Relaxed surfaces of La3Al (P63/mmc)

Miller indices refer to the conventional cell with roughly a = 7.3 Å, c = 5.5 Å. A slab's termination, or an adsorbate's site, needn't be the most stable one. Unless it was free, the lattice is the bulk crystal's, which may come from another functional.

A (10-10) slab (6 Al and 18 La atoms), relaxed in r2SCAN:
24
Lattice="5.4404 0 0 0 7.2475 0 0 0 32.1803" pbc="T T F"
La 1.36 1.708 7.955
La 1.36 5.539 7.955
Al 4.08 0 8.859
La 4.08 3.624 8.916
La 1.36 0 10.646
Al 1.36 3.624 10.762
La 4.08 2.02 11.867
La 4.08 5.227 11.867
La 1.36 2.019 14.014
La 1.36 5.228 14.014
Al 4.08 3.624 15.04
La 4.08 0 15.242
La 1.36 3.624 16.939
Al 1.36 0 17.14
La 4.08 1.604 18.166
La 4.08 5.643 18.166
La 1.36 1.603 20.313
La 1.36 5.644 20.313
Al 4.08 0 21.418
La 4.08 3.624 21.534
La 1.36 0 23.265
Al 1.36 3.624 23.321
La 4.08 1.915 24.225
La 4.08 5.332 24.225

A (11-20) slab (6 Al and 18 La atoms), relaxed in r2SCAN:
24
Lattice="5.4404 0 0 0 12.5531 0 0 0 26.1698" pbc="T T F"
La 4.08 5.41 8.008
La 1.36 7.144 8.008
Al 1.36 4.203 9.514
Al 4.08 8.35 9.514
La 4.08 2.148 9.642
La 1.36 10.405 9.642
La 4.08 5.07 11.138
La 1.36 7.483 11.138
La 1.36 1.242 11.334
La 4.08 11.311 11.334
Al 4.08 1.998 13.085
La 1.36 3.901 13.085
La 4.08 8.652 13.085
Al 1.36 10.555 13.085
La 1.36 1.242 14.836
La 4.08 11.311 14.836
La 4.08 5.07 15.032
La 1.36 7.483 15.032
La 4.08 2.148 16.528
La 1.36 10.405 16.528
Al 1.36 4.203 16.656
Al 4.08 8.35 16.656
La 4.08 5.41 18.162
La 1.36 7.144 18.162

A (21-30) slab (10 Al and 30 La atoms), relaxed in r2SCAN:
40
Lattice="5.4404 0 0 0 19.1752 0 0 0 28.7851" pbc="T T F"
La 1.36 19.112 8.083
La 4.08 17.377 8.316
La 1.36 3.33 9.071
Al 4.08 1.373 9.317
Al 1.36 16.518 10.051
La 1.36 6.927 10.307
La 4.08 4.78 10.596
La 4.08 14.476 10.616
La 1.36 0.988 11.081
La 1.36 10.221 11.418
La 4.08 17.717 11.439
Al 4.08 8.255 11.722
La 1.36 14.053 12.309
Al 1.36 4.185 12.356
La 4.08 2.281 12.887
La 4.08 11.693 13.028
La 1.36 7.519 13.36
La 1.36 16.866 13.672
La 4.08 5.283 13.987
Al 4.08 15.015 13.999
La 1.36 1.565 14.798
Al 1.36 11.009 14.786
La 4.08 9.157 15.113
La 4.08 18.504 15.425
La 1.36 14.331 15.757
La 1.36 4.567 15.898
Al 4.08 2.663 16.429
La 4.08 11.97 16.476
Al 1.36 17.768 17.063
La 1.36 8.306 17.346
La 4.08 15.803 17.367
La 4.08 5.86 17.704
La 1.36 2.069 18.189
La 1.36 11.548 18.169
La 4.08 19.096 18.478
Al 4.08 9.505 18.734
Al 1.36 5.475 19.468
La 4.08 3.518 19.714
La 1.36 8.647 20.47
La 4.08 6.912 20.702

A (30-31) slab (12 Al and 36 La atoms), relaxed in r2SCAN:
48
Lattice="7.2475 0 0 3.6238 17.4864 0 0 0 26.3802" pbc="T T F"
La 7.248 17.473 7.943
La 1.717 3.009 8.113
La 5.531 3.009 8.113
Al 7.248 0.263 8.209
La 3.624 14.609 8.521
La 5.696 11.593 8.79
La 8.799 11.593 8.79
Al 7.248 14.358 9.094
Al 7.248 5.265 9.829
La 3.624 5.246 9.888
La 1.702 8.14 9.858
La 5.546 8.14 9.858
Al 3.624 2.027 10.657
La 7.248 2.199 10.674
La 5.647 16.596 10.798
La 8.848 16.596 10.798
Al 7.248 10.406 11.617
La 3.624 10.367 11.851
La 5.545 13.262 11.932
La 8.95 13.262 11.932
La 7.248 7.141 12.432
Al 3.624 7.137 12.555
La 2.04 4.187 12.683
La 5.208 4.187 12.683
La 2.04 0.891 13.697
La 5.208 0.891 13.697
Al 7.248 15.427 13.826
La 3.624 15.424 13.949
La 5.326 9.302 14.448
La 9.169 9.302 14.448
La 7.248 12.197 14.529
Al 3.624 12.159 14.763
La 2.024 5.969 15.582
La 5.224 5.969 15.582
La 7.248 2.879 15.706
Al 3.624 3.051 15.723
La 5.325 14.424 16.522
La 9.17 14.424 16.522
La 7.248 17.318 16.492
Al 3.624 17.299 16.552
Al 3.624 8.206 17.286
La 5.175 10.971 17.59
La 9.32 10.971 17.59
La 7.248 7.955 17.859
Al 7.248 4.814 18.171
La 1.717 2.069 18.267
La 5.531 2.069 18.267
La 3.624 5.092 18.437
